Relaxed point defects in Pt3P5Sb (P3)

Each is one defect in a periodic cell, named by the atoms that it adds and removes. Nearby atoms may have rearranged, and its site needn't be the most stable one. Unless it was free, the lattice is the bulk crystal's, which may come from another functional.

One Pt vacancy (P60Pt35Sb12, charge -2), relaxed in r2SCAN:
107
Lattice="8.2884 0 -10.1761 -4.1442 7.178 -10.1761 4.1442 7.178 10.1761" pbc="T T T"
P 4.152 7.172 -16.608
Sb 4.171 7.203 -14.125
Pt 6.331 8.382 -13.46
Pt 4.091 4.733 -13.4
Pt 2.049 8.451 -13.4
P 6.215 4.93 -12.2
P 1.151 6.532 -12.187
P 5.082 10.09 -12.214
P 6.225 7.023 -11.453
P 7.407 1.896 -11.435
P 2.941 5.464 -11.435
P -2.061 6.999 -11.437
P 3.257 9.078 -11.429
P 7.088 12.631 -11.443
Pt 2.062 3.605 -10.17
Pt 6.24 3.601 -10.171
Pt -0.01 7.162 -10.162
Pt 4.137 7.187 -10.176
Pt 8.278 7.166 -10.182
Pt 6.192 10.782 -10.174
Pt 2.063 10.759 -10.137
P -0.003 4.785 -9.6
P 8.291 4.79 -9.607
P 4.125 11.953 -9.591
P 5.06 5.324 -8.907
P 2.056 7.336 -8.877
P 5.284 8.913 -8.901
P 6.224 2.231 -8.195
P 3.262 4.256 -8.201
P -1.194 7.848 -8.163
P 7.106 7.867 -8.212
P 7.398 11.434 -8.21
P 2.007 9.414 -8.084
P -0.002 4.792 -7.402
P 8.301 4.795 -7.406
P 4.138 11.964 -7.39
Pt 4.158 2.392 -7.025
Pt 8.281 9.569 -7.015
Pt 8.271 2.371 -6.91
Pt 2.113 5.929 -6.891
Pt -2.069 6.029 -6.923
Pt 6.24 6.056 -6.895
Pt 4.069 9.551 -6.888
Pt 6.273 13.103 -6.898
P 4.135 7.172 -6.42
Sb -1.765 9.645 -5.733
Sb 0.936 7.915 -5.616
Sb 0.999 11.221 -5.583
Sb 5.075 0.542 -5.466
Sb 2.086 2.51 -5.48
Sb 5.294 4.122 -5.464
Sb 9.227 7.741 -5.462
Sb 6.219 9.671 -5.466
Sb 9.406 11.315 -5.467
P 7.305 2.974 -4.66
P 10.38 4.726 -4.672
P -0.963 6.609 -4.666
P 3.062 10.185 -4.652
P -1.036 2.991 -4.637
P 2.059 4.807 -4.645
P 7.264 6.563 -4.628
P 6.206 11.967 -4.628
P 3.091 13.722 -4.643
Sb 4.129 7.18 -3.933
Pt 0.008 4.792 -3.343
Pt 8.309 4.765 -3.346
Pt 4.135 11.962 -3.337
Pt 2.15 1.18 -3.236
Pt 4.095 4.716 -3.226
Pt 2.027 8.443 -3.228
Pt 6.293 8.351 -3.22
Pt 10.328 8.457 -3.217
Pt -0.038 11.9 -3.234
P 4.143 2.385 -2.677
P 0.006 9.573 -2.705
P 8.282 9.573 -2.682
P 0.926 2.919 -2.022
P 6.212 4.9 -2.006
P 1.153 6.532 -2.029
P 9.446 6.523 -2.015
P 5.065 10.093 -2.013
P 2.06 12.091 -2.029
P 2.94 5.455 -1.26
P 3.261 9.067 -1.258
P 6.221 6.988 -1.247
P 4.139 2.393 -0.505
P -0.004 9.577 -0.538
P 8.292 9.573 -0.519
Pt 2.055 3.607 0.002
Pt 4.138 7.173 0.006
Pt 8.277 7.157 0.008
Pt 12.425 7.175 -0.007
Pt 2.088 10.775 0.001
P 1.165 1.712 1.262
P 5.003 5.274 1.31
P 2.069 7.318 1.266
P 10.368 7.309 1.269
P 5.296 8.905 1.276
P 0.911 12.494 1.259
P 3.18 4.224 2.038
P 7.115 7.856 1.978
P 2.056 9.413 1.971
Pt 2.117 5.96 3.275
Pt 6.235 6.051 3.304
Pt 4.068 9.556 3.279
P 4.14 7.175 3.754
Sb 4.144 7.169 6.238

One Pt vacancy (P60Pt35Sb12, charge -4), relaxed in r2SCAN:
107
Lattice="8.2884 0 -10.1761 -4.1442 7.178 -10.1761 4.1442 7.178 10.1761" pbc="T T T"
P 4.149 7.181 -16.605
Sb 4.167 7.198 -14.117
Pt 4.091 4.727 -13.398
Pt 2.047 8.449 -13.405
Pt 6.289 8.398 -13.405
P 6.214 4.923 -12.191
P 1.154 6.529 -12.191
P 5.071 10.098 -12.207
P 7.415 1.892 -11.43
P 2.944 5.466 -11.435
P -2.06 6.997 -11.431
P 6.226 7.001 -11.435
P 3.259 9.075 -11.43
P 7.09 12.638 -11.444
Pt 2.064 3.608 -10.172
Pt 6.236 3.589 -10.171
Pt -4.143 7.177 -10.175
Pt -0.013 7.164 -10.172
Pt 4.144 7.179 -10.172
Pt 8.286 7.153 -10.174
Pt 2.087 10.761 -10.173
Pt 6.195 10.784 -10.174
P 0.002 4.793 -9.599
P 8.298 4.776 -9.598
P 4.13 11.954 -9.599
P 5.058 5.315 -8.905
P 2.066 7.369 -8.879
P 5.294 8.906 -8.906
P 6.209 2.229 -8.195
P 3.257 4.258 -8.198
P 7.114 7.864 -8.212
P 7.404 11.436 -8.212
P -1.118 7.851 -8.133
P 2.032 9.464 -8.119
P 0.001 4.803 -7.398
P 8.303 4.785 -7.399
P 4.137 11.958 -7.397
Pt 4.146 2.39 -7.024
Pt 8.291 9.569 -7.014
Pt 8.224 2.385 -6.882
Pt 2.117 5.932 -6.88
Pt -2.072 6.038 -6.922
Pt 6.241 6.055 -6.896
Pt 4.09 9.544 -6.91
Pt 6.272 13.101 -6.898
P 4.134 7.176 -6.427
Sb 0.913 7.955 -5.653
Sb -1.867 9.575 -5.645
Sb 0.952 11.191 -5.638
Sb 5.068 0.539 -5.467
Sb 2.08 2.52 -5.473
Sb 5.289 4.122 -5.464
Sb 9.236 7.734 -5.465
Sb 6.224 9.67 -5.471
Sb 9.411 11.32 -5.465
P 7.303 2.98 -4.656
P 10.372 4.704 -4.668
P -0.976 6.627 -4.663
P 3.03 10.185 -4.671
P -1.032 2.993 -4.636
P 2.05 4.822 -4.648
P 7.264 6.569 -4.632
P 6.206 11.962 -4.63
P 3.085 13.713 -4.646
Sb 4.118 7.191 -3.943
Pt 0.011 4.794 -3.339
Pt 8.294 4.775 -3.345
Pt 4.134 11.959 -3.342
Pt 2.148 1.179 -3.235
Pt 4.09 4.728 -3.233
Pt 2.012 8.433 -3.233
Pt 6.292 8.356 -3.226
Pt 10.334 8.451 -3.216
Pt -0.021 11.888 -3.233
P 4.141 2.391 -2.68
P -0.005 9.57 -2.709
P 8.285 9.569 -2.685
P 0.931 2.921 -2.016
P 6.208 4.913 -2.022
P 1.152 6.53 -2.031
P 9.448 6.525 -2.013
P 5.06 10.094 -2.015
P 2.064 12.089 -2.034
P 2.943 5.459 -1.259
P 6.219 6.995 -1.255
P 3.258 9.069 -1.262
P 4.146 2.394 -0.509
P 0.001 9.574 -0.542
P 8.29 9.572 -0.523
Pt 2.07 3.606 0.006
Pt 4.142 7.179 0.003
Pt 8.278 7.16 0.005
Pt 2.095 10.778 0.002
P 1.209 1.709 1.296
P 5.015 5.281 1.297
P 2.079 7.312 1.265
P 10.364 7.314 1.271
P 5.3 8.908 1.275
P 0.916 12.498 1.261
P 7.113 7.858 1.977
P 2.062 9.409 1.968
P 3.219 4.211 2.056
Pt 2.122 5.952 3.266
Pt 6.24 6.043 3.302
Pt 4.069 9.557 3.28
P 4.143 7.166 3.751
Sb 4.146 7.155 6.236

One Pt vacancy (P60Pt35Sb12, charge +1, atomic moments summing to 0.6 μB), loosely relaxed in r2SCAN:
107
Lattice="8.2884 0 -10.1761 -4.1442 7.178 -10.1761 4.1442 7.178 10.1761" pbc="T T T"
P 4.158 7.178 -16.615
Sb 4.137 7.182 -14.116
Pt 4.096 4.722 -13.406
Pt 2.025 8.442 -13.379
Pt 6.295 8.363 -13.407
P 6.205 4.917 -12.192
P 1.098 6.491 -12.175
P 5.066 10.092 -12.188
P -2.101 7.002 -11.463
P 7.401 1.898 -11.441
P 2.92 5.453 -11.447
P 6.225 7.004 -11.439
P 3.252 9.063 -11.426
P 7.09 12.638 -11.444
Pt 6.236 3.595 -10.176
Pt 4.141 7.169 -10.17
Pt 8.277 7.163 -10.174
Pt 2.095 10.778 -10.169
Pt 6.208 10.784 -10.176
P 0.065 4.724 -9.612
P 8.272 4.801 -9.601
P 4.15 11.963 -9.603
P 5.073 5.318 -8.907
P 2.123 7.256 -8.852
P 5.297 8.907 -8.908
P -1.159 7.925 -8.293
P 6.208 2.23 -8.209
P 3.279 4.247 -8.206
P 7.112 7.859 -8.209
P 2.054 9.38 -8.225
P 7.416 11.447 -8.218
P 0.031 4.791 -7.421
P 8.293 4.791 -7.4
P 4.148 11.961 -7.402
Pt 4.153 2.384 -7.019
Pt 0.005 9.573 -7.048
Pt 8.287 9.577 -7.035
Pt 8.204 2.38 -6.9
Pt 2.158 5.9 -6.871
Pt -2.026 6.063 -6.947
Pt 6.247 6.05 -6.891
Pt 4.069 9.544 -6.895
Pt 6.285 13.098 -6.9
P 4.161 7.16 -6.415
Sb 5.096 0.546 -5.471
Sb 2.083 2.497 -5.479
Sb 5.266 4.126 -5.46
Sb 0.94 7.729 -5.492
Sb 9.232 7.737 -5.48
Sb -2.062 9.671 -5.491
Sb 6.232 9.672 -5.471
Sb 1.122 11.311 -5.477
Sb 9.42 11.332 -5.488
P 3.109 10.156 -4.65
P -1.032 2.996 -4.647
P 7.255 2.984 -4.625
P 2.069 4.778 -4.605
P 10.347 4.782 -4.638
P -1.028 6.574 -4.646
P 7.267 6.567 -4.633
P 6.211 11.96 -4.635
P 3.123 13.747 -4.634
Sb 4.142 7.181 -3.929
Pt -0.002 4.791 -3.337
Pt 8.289 4.781 -3.33
Pt 4.149 11.951 -3.35
Pt 2.157 1.19 -3.219
Pt 4.091 4.723 -3.207
Pt 6.302 8.354 -3.227
Pt 2.037 8.454 -3.234
Pt 10.333 8.46 -3.23
Pt -0.057 11.896 -3.233
P 0.001 9.575 -2.692
P 8.288 9.571 -2.691
P 4.144 2.379 -2.643
P 0.92 2.934 -2.012
P 6.213 4.918 -2.008
P 1.147 6.54 -2.017
P 9.447 6.53 -2.016
P 5.075 10.091 -2.017
P 2.073 12.094 -2.023
P 2.937 5.484 -1.26
P 6.231 7.003 -1.256
P 3.261 9.068 -1.266
P 4.109 2.486 -0.488
P 0 9.568 -0.533
P 8.304 9.558 -0.529
Pt 2.038 3.65 0.004
Pt 4.147 7.184 0
Pt 8.287 7.155 0.002
Pt 12.422 7.184 -0.009
Pt 2.098 10.774 -0.011
Pt 6.227 10.757 0.001
P 0.932 12.508 1.245
P 1.142 1.758 1.254
P 5.07 5.331 1.267
P 2.075 7.31 1.266
P 10.363 7.307 1.27
P 5.303 8.9 1.275
P 3.26 4.277 1.968
P 7.124 7.861 1.969
P 2.063 9.409 1.957
Pt 2.133 5.928 3.283
Pt 6.244 6.056 3.278
Pt 4.067 9.551 3.276
P 4.149 7.172 3.753
Sb 4.148 7.181 6.244

One Pt vacancy (P60Pt35Sb12, charge -3, atomic moments summing to 0.7 μB), loosely relaxed in r2SCAN:
107
Lattice="8.2884 0 -10.1761 -4.1442 7.178 -10.1761 4.1442 7.178 10.1761" pbc="T T T"
P 4.151 7.178 -16.607
Sb 4.168 7.2 -14.122
Pt 4.088 4.729 -13.399
Pt 6.309 8.388 -13.432
Pt 2.049 8.456 -13.403
P 6.212 4.927 -12.196
P 1.156 6.535 -12.19
P 5.078 10.094 -12.211
P 7.41 1.895 -11.434
P 2.943 5.466 -11.435
P -2.059 6.998 -11.433
P 6.224 7.012 -11.443
P 3.261 9.075 -11.43
P 7.088 12.632 -11.445
Pt 2.063 3.608 -10.17
Pt 6.237 3.595 -10.172
Pt -0.011 7.163 -10.168
Pt 4.14 7.182 -10.172
Pt 8.281 7.158 -10.176
Pt 2.077 10.759 -10.157
Pt 6.194 10.781 -10.174
P -0.001 4.79 -9.6
P 8.294 4.782 -9.603
P 4.129 11.954 -9.595
P 5.06 5.318 -8.906
P 2.061 7.351 -8.878
P 5.289 8.909 -8.902
P 6.215 2.229 -8.197
P 3.26 4.256 -8.199
P 7.109 7.866 -8.211
P 7.401 11.436 -8.212
P -1.155 7.853 -8.149
P 2.024 9.436 -8.107
P -0.001 4.797 -7.4
P 8.303 4.792 -7.403
P 4.139 11.961 -7.394
Pt 4.15 2.389 -7.026
Pt 8.285 9.57 -7.016
Pt 8.247 2.38 -6.899
Pt 2.115 5.93 -6.885
Pt -2.07 6.035 -6.923
Pt 6.24 6.055 -6.896
Pt 4.08 9.547 -6.896
Pt 6.273 13.102 -6.898
P 4.134 7.174 -6.423
Sb -1.824 9.611 -5.682
Sb 0.929 7.937 -5.632
Sb 0.973 11.203 -5.611
Sb 5.071 0.541 -5.465
Sb 2.083 2.514 -5.476
Sb 5.291 4.121 -5.466
Sb 9.232 7.737 -5.465
Sb 6.221 9.671 -5.468
Sb 9.408 11.319 -5.467
P 7.303 2.979 -4.66
P 10.373 4.716 -4.668
P -0.968 6.62 -4.665
P 3.047 10.189 -4.66
P -1.035 2.993 -4.636
P 2.052 4.814 -4.646
P 7.264 6.566 -4.631
P 6.202 11.964 -4.628
P 3.089 13.714 -4.644
Sb 4.123 7.187 -3.938
Pt 0.008 4.794 -3.339
Pt 8.3 4.77 -3.344
Pt 4.135 11.961 -3.332
Pt 2.153 1.177 -3.235
Pt 4.092 4.724 -3.23
Pt 2.022 8.438 -3.229
Pt 6.294 8.353 -3.223
Pt 10.332 8.453 -3.218
Pt -0.03 11.893 -3.235
P 4.142 2.39 -2.677
P 0 9.57 -2.708
P 8.284 9.57 -2.684
P 0.929 2.919 -2.022
P 6.208 4.908 -2.014
P 1.153 6.532 -2.029
P 9.448 6.523 -2.015
P 5.064 10.092 -2.013
P 2.059 12.09 -2.03
P 2.941 5.457 -1.259
P 6.22 6.992 -1.25
P 3.26 9.068 -1.258
P 4.143 2.395 -0.506
P -0.001 9.574 -0.541
P 8.29 9.573 -0.522
Pt 2.061 3.606 0.003
Pt 4.141 7.175 0.007
Pt 8.279 7.159 0.005
Pt 12.428 7.177 -0.007
Pt 2.091 10.776 0.002
P 1.186 1.709 1.278
P 5.009 5.275 1.304
P 2.074 7.314 1.267
P 10.366 7.311 1.269
P 5.299 8.907 1.276
P 0.913 12.498 1.259
P 3.2 4.214 2.046
P 7.113 7.855 1.976
P 2.058 9.411 1.97
Pt 2.122 5.955 3.271
Pt 6.238 6.045 3.303
Pt 4.067 9.556 3.28
P 4.144 7.17 3.752
Sb 4.146 7.161 6.237

One Sb vacancy (P60Pt36Sb11, charge -1), loosely relaxed in r2SCAN:
107
Lattice="8.2884 0 -10.1761 -4.1442 7.178 -10.1761 4.1442 7.178 10.1761" pbc="T T T"
P 4.146 7.191 -16.353
Pt 4.089 4.791 -13.39
Pt 6.244 8.33 -13.398
Pt 2.101 8.419 -13.397
P 6.204 4.933 -12.201
P 1.169 6.525 -12.199
P 5.062 10.087 -12.199
P 2.956 5.494 -11.453
P 6.196 6.999 -11.453
P 3.279 9.05 -11.452
P 7.412 1.897 -11.446
P -2.062 6.992 -11.45
P 7.082 12.644 -11.449
Pt 2.066 3.614 -10.184
Pt 6.244 3.598 -10.182
Pt -0.01 7.151 -10.18
Pt 4.145 7.182 -10.164
Pt 8.271 7.163 -10.183
Pt 2.095 10.76 -10.189
Pt 6.199 10.792 -10.178
P 0.003 4.78 -9.606
P 8.289 4.795 -9.605
P 4.138 11.962 -9.604
P 5.074 5.324 -8.904
P 2.072 7.301 -8.904
P 5.292 8.921 -8.9
P 6.224 2.22 -8.214
P 3.273 4.257 -8.209
P -1.196 7.856 -8.212
P 7.109 7.877 -8.205
P 2.053 9.4 -8.207
P 7.408 11.462 -8.212
P 0.005 4.781 -7.405
P 8.295 4.789 -7.402
P 4.148 11.97 -7.404
Pt 4.164 2.384 -7.027
Pt -0.015 9.559 -7.025
Pt 8.287 9.591 -7.021
Pt 8.213 2.371 -6.92
Pt 2.13 5.917 -6.896
Pt -2.056 6.06 -6.913
Pt 6.245 6.062 -6.895
Pt 4.056 9.564 -6.894
Pt 6.288 13.108 -6.912
P 4.137 7.183 -6.42
Sb 5.158 0.553 -5.476
Sb 2.094 2.489 -5.492
Sb 5.32 4.106 -5.472
Sb 0.883 7.697 -5.471
Sb 9.233 7.745 -5.491
Sb -2.097 9.623 -5.475
Sb 6.221 9.742 -5.469
Sb 1.112 11.307 -5.489
Sb 9.382 11.37 -5.466
P -1.048 3.013 -4.657
P 10.337 4.763 -4.66
P 3.153 13.748 -4.66
P 7.302 2.928 -4.624
P 2.064 4.775 -4.639
P -1.117 6.557 -4.614
P 7.266 6.582 -4.639
P 3.1 10.17 -4.643
P 6.243 12.05 -4.609
Sb 4.137 7.18 -3.937
Pt -0.004 4.783 -3.337
Pt 8.291 4.786 -3.345
Pt 4.143 11.965 -3.337
Pt 2.174 1.163 -3.249
Pt 4.108 4.708 -3.239
Pt 2.014 8.445 -3.233
Pt 6.299 8.384 -3.234
Pt 10.338 8.472 -3.237
Pt -0.078 11.893 -3.246
P 4.164 2.367 -2.705
P -0.038 9.57 -2.706
P 8.302 9.611 -2.718
P 0.936 2.917 -2.028
P 6.222 4.916 -2.027
P 1.149 6.515 -2.021
P 9.439 6.535 -2.028
P 5.063 10.108 -2.021
P 2.058 12.086 -2.03
P 2.95 5.456 -1.272
P 6.228 7.006 -1.271
P 3.253 9.069 -1.267
P 4.163 2.375 -0.54
P -0.028 9.568 -0.538
P 8.297 9.596 -0.543
Pt 2.062 3.601 -0.008
Pt 4.146 7.179 -0.004
Pt 8.285 7.163 -0.011
Pt 2.086 10.772 -0.009
P 1.134 1.722 1.274
P 5.066 5.316 1.261
P 2.072 7.314 1.263
P 10.387 7.302 1.274
P 5.301 8.912 1.265
P 0.922 12.521 1.272
P 3.257 4.256 1.964
P 7.122 7.863 1.962
P 2.058 9.415 1.965
Pt 2.13 5.928 3.271
Pt 6.245 6.056 3.273
Pt 4.075 9.554 3.272
P 4.15 7.178 3.746
Sb 4.15 7.178 6.234
Pt 4.146 7.18 10.16

One Sb vacancy (P60Pt36Sb11, charge -5), loosely relaxed in r2SCAN:
107
Lattice="8.2884 0 -10.1761 -4.1442 7.178 -10.1761 4.1442 7.178 10.1761" pbc="T T T"
P 4.147 7.18 -16.368
Pt 4.066 4.722 -13.382
Pt 6.297 8.332 -13.394
Pt 2.059 8.477 -13.384
P 6.17 4.946 -12.222
P 1.202 6.545 -12.217
P 5.061 10.053 -12.222
P 2.976 5.487 -11.48
P 6.192 7.015 -11.476
P 3.267 9.034 -11.478
P 7.088 12.637 -11.453
P 7.402 1.899 -11.447
P -2.058 7.002 -11.448
Pt 2.087 3.608 -10.185
Pt 6.235 3.599 -10.188
Pt -0.004 7.159 -10.187
Pt 4.146 7.181 -10.167
Pt 8.268 7.181 -10.187
Pt 2.085 10.749 -10.186
Pt 6.203 10.784 -10.188
P 0.023 4.785 -9.611
P 8.274 4.804 -9.612
P 4.133 11.94 -9.609
P 5.072 5.32 -8.918
P 2.068 7.307 -8.916
P 5.297 8.923 -8.913
P 6.22 2.221 -8.213
P 3.281 4.255 -8.211
P -1.19 7.859 -8.216
P 7.112 7.886 -8.211
P 2.046 9.395 -8.208
P 7.407 11.456 -8.216
P 0.014 4.788 -7.411
P 8.287 4.788 -7.407
P 4.148 11.963 -7.41
Pt 4.166 2.377 -7.017
Pt -0.024 9.563 -7.019
Pt 8.297 9.599 -7.016
Pt 8.213 2.374 -6.927
Pt 2.134 5.918 -6.909
Pt -2.047 6.058 -6.93
Pt 6.242 6.063 -6.91
Pt 4.056 9.564 -6.902
Pt 6.28 13.108 -6.928
P 4.139 7.18 -6.438
Sb 2.097 2.501 -5.48
Sb 5.329 4.106 -5.457
Sb 0.877 7.692 -5.458
Sb 9.227 7.747 -5.481
Sb -2.114 9.598 -5.453
Sb 6.223 9.749 -5.462
Sb 1.119 11.301 -5.478
Sb 5.189 0.556 -5.45
Sb 9.365 11.402 -5.445
P 7.298 2.888 -4.6
P -1.068 3.02 -4.649
P 10.342 4.746 -4.648
P 2.056 4.793 -4.636
P -1.152 6.576 -4.599
P 7.261 6.567 -4.643
P 3.116 10.167 -4.647
P 6.279 12.061 -4.594
P 3.164 13.764 -4.65
Sb 4.136 7.186 -3.959
Pt -0.012 4.794 -3.328
Pt 8.286 4.774 -3.335
Pt 4.161 11.966 -3.332
Pt 2.144 1.189 -3.231
Pt 4.079 4.732 -3.234
Pt 6.297 8.347 -3.236
Pt 10.333 8.443 -3.227
Pt 2.042 8.463 -3.227
Pt -0.04 11.904 -3.23
P 4.137 2.395 -2.712
P -0.006 9.573 -2.714
P 8.286 9.56 -2.715
P 0.92 2.92 -2.02
P 6.204 4.902 -2.027
P 1.145 6.54 -2.02
P 9.444 6.525 -2.02
P 5.086 10.099 -2.023
P 2.071 12.094 -2.023
P 2.934 5.464 -1.271
P 6.23 6.991 -1.269
P 3.268 9.077 -1.266
P 4.133 2.392 -0.556
P 0.001 9.585 -0.557
P 8.301 9.565 -0.554
Pt 2.051 3.605 0.004
Pt 4.146 7.177 -0.004
Pt 8.286 7.152 0.003
Pt 2.094 10.777 0.002
P 1.138 1.72 1.276
P 5.058 5.312 1.265
P 2.076 7.321 1.265
P 10.382 7.306 1.27
P 5.309 8.91 1.267
P 0.917 12.516 1.267
P 3.249 4.256 1.972
P 7.123 7.859 1.971
P 2.067 9.418 1.974
Pt 2.121 5.93 3.272
Pt 6.244 6.05 3.278
Pt 4.079 9.559 3.277
P 4.145 7.179 3.751
Sb 4.148 7.18 6.233
Pt 4.144 7.178 10.158

One Sb vacancy (P60Pt36Sb11, charge -2, atomic moments summing to 0.7 μB), loosely relaxed in r2SCAN:
107
Lattice="8.2884 0 -10.1761 -4.1442 7.178 -10.1761 4.1442 7.178 10.1761" pbc="T T T"
P 4.146 7.184 -16.35
Pt 4.102 4.768 -13.396
Pt 6.245 8.324 -13.397
Pt 2.095 8.455 -13.398
P 6.201 4.933 -12.205
P 1.186 6.541 -12.214
P 5.063 10.08 -12.201
P 2.969 5.491 -11.473
P 6.201 6.998 -11.454
P 3.276 9.048 -11.461
P 7.407 1.896 -11.442
P -2.062 6.997 -11.449
P 7.083 12.642 -11.447
Pt 2.073 3.613 -10.189
Pt 6.241 3.597 -10.181
Pt -0.004 7.155 -10.188
Pt 4.148 7.182 -10.171
Pt 8.271 7.171 -10.18
Pt 2.091 10.755 -10.186
Pt 6.201 10.789 -10.176
P 0.01 4.783 -9.614
P 8.284 4.797 -9.607
P 4.136 11.954 -9.604
P 5.073 5.324 -8.909
P 2.075 7.302 -8.912
P 5.291 8.92 -8.902
P 6.221 2.219 -8.211
P 3.275 4.256 -8.211
P -1.191 7.858 -8.219
P 7.108 7.879 -8.204
P 2.052 9.397 -8.207
P 7.409 11.458 -8.209
P 0.007 4.784 -7.412
P 8.293 4.788 -7.405
P 4.15 11.968 -7.404
Pt 4.164 2.381 -7.022
Pt -0.016 9.562 -7.024
Pt 8.292 9.591 -7.021
Pt 8.212 2.369 -6.918
Pt 2.13 5.918 -6.903
Pt -2.052 6.064 -6.916
Pt 6.243 6.06 -6.896
Pt 4.057 9.563 -6.893
Pt 6.288 13.107 -6.913
P 4.137 7.18 -6.423
Sb 5.173 0.555 -5.463
Sb 2.094 2.491 -5.488
Sb 5.319 4.106 -5.462
Sb 0.882 7.696 -5.471
Sb 9.23 7.745 -5.485
Sb -2.1 9.617 -5.471
Sb 6.226 9.743 -5.463
Sb 1.113 11.306 -5.484
Sb 9.384 11.375 -5.464
P -1.053 3.009 -4.655
P 10.336 4.759 -4.658
P 3.155 13.76 -4.658
P 7.306 2.924 -4.619
P 2.062 4.779 -4.64
P -1.122 6.558 -4.612
P 7.264 6.577 -4.637
P 3.102 10.168 -4.643
P 6.262 12.052 -4.605
Sb 4.137 7.187 -3.942
Pt -0.005 4.784 -3.337
Pt 8.291 4.784 -3.339
Pt 4.151 11.97 -3.342
Pt 2.156 1.173 -3.241
Pt 4.096 4.724 -3.236
Pt 2.015 8.442 -3.234
Pt 6.292 8.372 -3.233
Pt 10.337 8.46 -3.232
Pt -0.075 11.892 -3.242
P 4.147 2.383 -2.708
P -0.035 9.566 -2.706
P 8.293 9.585 -2.713
P 0.928 2.919 -2.023
P 6.215 4.91 -2.025
P 1.143 6.519 -2.017
P 9.44 6.532 -2.02
P 5.069 10.108 -2.026
P 2.061 12.09 -2.033
P 2.941 5.457 -1.271
P 6.232 7.001 -1.269
P 3.254 9.076 -1.272
P 4.149 2.385 -0.547
P -0.022 9.572 -0.541
P 8.299 9.582 -0.543
Pt 2.056 3.603 -0.001
Pt 4.144 7.181 -0.016
Pt 8.283 7.157 0.001
Pt 2.088 10.777 -0.009
P 1.135 1.722 1.277
P 5.061 5.319 1.257
P 2.076 7.317 1.261
P 10.385 7.302 1.278
P 5.303 8.91 1.261
P 0.921 12.519 1.275
P 3.255 4.258 1.967
P 7.121 7.862 1.968
P 2.063 9.416 1.965
Pt 2.126 5.931 3.27
Pt 6.242 6.049 3.271
Pt 4.079 9.557 3.271
P 4.15 7.177 3.746
Sb 4.146 7.175 6.234
Pt 4.146 7.179 10.165

One Sb vacancy (P60Pt36Sb11, charge -4, atomic moments summing to 0.7 μB), loosely relaxed in r2SCAN:
107
Lattice="8.2884 0 -10.1761 -4.1442 7.178 -10.1761 4.1442 7.178 10.1761" pbc="T T T"
P 4.146 7.184 -16.364
Pt 4.089 4.763 -13.39
Pt 6.269 8.316 -13.397
Pt 2.06 8.484 -13.386
P 6.187 4.941 -12.211
P 1.202 6.548 -12.223
P 5.064 10.06 -12.214
P 2.971 5.488 -11.474
P -2.052 7.001 -11.451
P 6.197 7.004 -11.464
P 3.268 9.034 -11.479
P 7.084 12.636 -11.452
P 7.398 1.902 -11.447
Pt 2.084 3.609 -10.185
Pt 6.234 3.599 -10.182
Pt 0.004 7.159 -10.19
Pt 4.149 7.178 -10.171
Pt 8.268 7.177 -10.183
Pt 2.088 10.749 -10.189
Pt 6.204 10.783 -10.183
P 0.019 4.785 -9.613
P 8.277 4.8 -9.607
P 4.135 11.945 -9.608
P 5.074 5.322 -8.91
P 2.074 7.303 -8.914
P 5.292 8.92 -8.908
P 6.223 2.22 -8.21
P 3.279 4.257 -8.208
P -1.19 7.857 -8.222
P 7.107 7.88 -8.208
P 2.05 9.395 -8.21
P 7.41 11.458 -8.214
P 0.013 4.785 -7.413
P 8.291 4.791 -7.403
P 4.147 11.963 -7.407
Pt 4.169 2.378 -7.02
Pt -0.018 9.557 -7.019
Pt 8.292 9.594 -7.021
Pt 8.217 2.377 -6.927
Pt 2.132 5.919 -6.902
Pt -2.051 6.057 -6.927
Pt 6.243 6.059 -6.9
Pt 4.054 9.562 -6.899
Pt 6.283 13.108 -6.925
P 4.14 7.179 -6.43
Sb 2.097 2.495 -5.487
Sb 5.328 4.102 -5.454
Sb 0.879 7.691 -5.463
Sb 9.227 7.742 -5.489
Sb -2.108 9.602 -5.461
Sb 6.222 9.749 -5.464
Sb 1.118 11.305 -5.483
Sb 9.376 11.386 -5.456
Sb 5.186 0.558 -5.447
P -1.059 3.013 -4.651
P 7.302 2.891 -4.604
P 10.338 4.747 -4.649
P 2.058 4.783 -4.636
P -1.139 6.564 -4.607
P 7.262 6.571 -4.637
P 3.11 10.167 -4.644
P 6.274 12.06 -4.598
P 3.161 13.766 -4.649
Sb 4.137 7.19 -3.953
Pt -0.011 4.79 -3.332
Pt 8.285 4.772 -3.338
Pt 4.159 11.968 -3.334
Pt 2.142 1.19 -3.233
Pt 4.078 4.736 -3.232
Pt 6.298 8.363 -3.235
Pt 2.027 8.454 -3.233
Pt 10.326 8.453 -3.232
Pt -0.055 11.896 -3.235
P 4.134 2.399 -2.713
P -0.022 9.567 -2.711
P 8.287 9.585 -2.716
P 0.92 2.921 -2.017
P 6.205 4.906 -2.025
P 1.144 6.531 -2.015
P 9.442 6.526 -2.024
P 5.078 10.104 -2.021
P 2.066 12.093 -2.029
P 2.937 5.465 -1.266
P 6.226 6.997 -1.269
P 3.262 9.073 -1.269
P 4.136 2.392 -0.557
P -0.007 9.579 -0.552
P 8.3 9.574 -0.55
Pt 2.053 3.607 0.005
Pt 4.144 7.18 0.004
Pt 8.283 7.154 -0.002
Pt 2.093 10.776 -0.004
P 1.138 1.72 1.272
P 5.064 5.312 1.265
P 2.073 7.317 1.27
P 10.386 7.306 1.27
P 5.309 8.912 1.268
P 0.919 12.519 1.266
P 3.256 4.253 1.97
P 7.126 7.861 1.968
P 2.064 9.417 1.969
Pt 2.13 5.923 3.274
Pt 6.246 6.056 3.276
Pt 4.076 9.557 3.274
P 4.148 7.179 3.749
Sb 4.145 7.177 6.234
Pt 4.147 7.18 10.15
